Relaxed structures from a DFT study of anatase TiO2 with 2 Ce for Ti in 8 formula units; one quasi-random cell, stress-free

They can include metastable forms, forms that only their symmetry keeps from distorting, and reference structures, such as a clean host or a free molecule. Many lattices were held, and may come from another functional. Learned potentials proposed many of the starting structures, and made any amorphous part.

A crystal, started in the anatase structure (CeTi3O8), relaxed in PBEsol with the lattice free:
{"group": "P-1", "cell": {"a": 5.207, "b": 5.483, "c": 10.595, "alpha": 82.67, "beta": 82.58, "gamma": 88.23}, "sites": [["Ce", "2i", 0.0299, 0.278, 0.8844], ["O", "2i", 0.0809, 0.3383, 0.6577], ["O", "2i", 0.0998, 0.8536, 0.5793], ["O", "2i", 0.217, 0.3958, 0.0702], ["O", "2i", 0.2455, 0.9289, 0.1988], ["O", "2i", 0.2554, 0.9295, 0.93], ["O", "2i", 0.3528, 0.5193, 0.8023], ["O", "2i", 0.3981, 0.6478, 0.4281], ["O", "2i", 0.4188, 0.1634, 0.3442], ["Ti", "2i", 0.1517, 0.8948, 0.3835], ["Ti", "2i", 0.3424, 0.5922, 0.6177], ["Ti", "2i", 0.4597, 0.2124, 0.1582]]}

A crystal, started in the anatase structure (CeTi3O8), relaxed in r2SCAN+rVV10 with the lattice free:
{"group": "P-1", "cell": {"a": 5.213, "b": 5.491, "c": 10.607, "alpha": 82.62, "beta": 82.57, "gamma": 88.18}, "sites": [["Ce", "2i", 0.0297, 0.2781, 0.8842], ["O", "2i", 0.0822, 0.3382, 0.6565], ["O", "2i", 0.1006, 0.8541, 0.5797], ["O", "2i", 0.2178, 0.3946, 0.0708], ["O", "2i", 0.2466, 0.9272, 0.1994], ["O", "2i", 0.2563, 0.929, 0.9297], ["O", "2i", 0.3526, 0.5199, 0.802], ["O", "2i", 0.3967, 0.6467, 0.4281], ["O", "2i", 0.4178, 0.1632, 0.345], ["Ti", "2i", 0.1517, 0.8949, 0.3839], ["Ti", "2i", 0.3426, 0.5915, 0.6174], ["Ti", "2i", 0.4593, 0.2117, 0.1591]]}

A crystal, started in the anatase structure (CeTi3O8), relaxed in LDA with the lattice free:
{"group": "P-1", "cell": {"a": 5.158, "b": 5.446, "c": 10.508, "alpha": 82.74, "beta": 82.57, "gamma": 88.33}, "sites": [["Ce", "2i", 0.0298, 0.2777, 0.8846], ["O", "2i", 0.0781, 0.34, 0.6577], ["O", "2i", 0.0997, 0.8539, 0.5793], ["O", "2i", 0.2164, 0.3948, 0.0689], ["O", "2i", 0.2473, 0.9294, 0.1985], ["O", "2i", 0.254, 0.9267, 0.9309], ["O", "2i", 0.3569, 0.5164, 0.802], ["O", "2i", 0.4007, 0.6497, 0.4282], ["O", "2i", 0.4194, 0.1632, 0.3445], ["Ti", "2i", 0.1547, 0.8971, 0.3838], ["Ti", "2i", 0.3407, 0.5905, 0.6176], ["Ti", "2i", 0.4598, 0.2135, 0.1576]]}
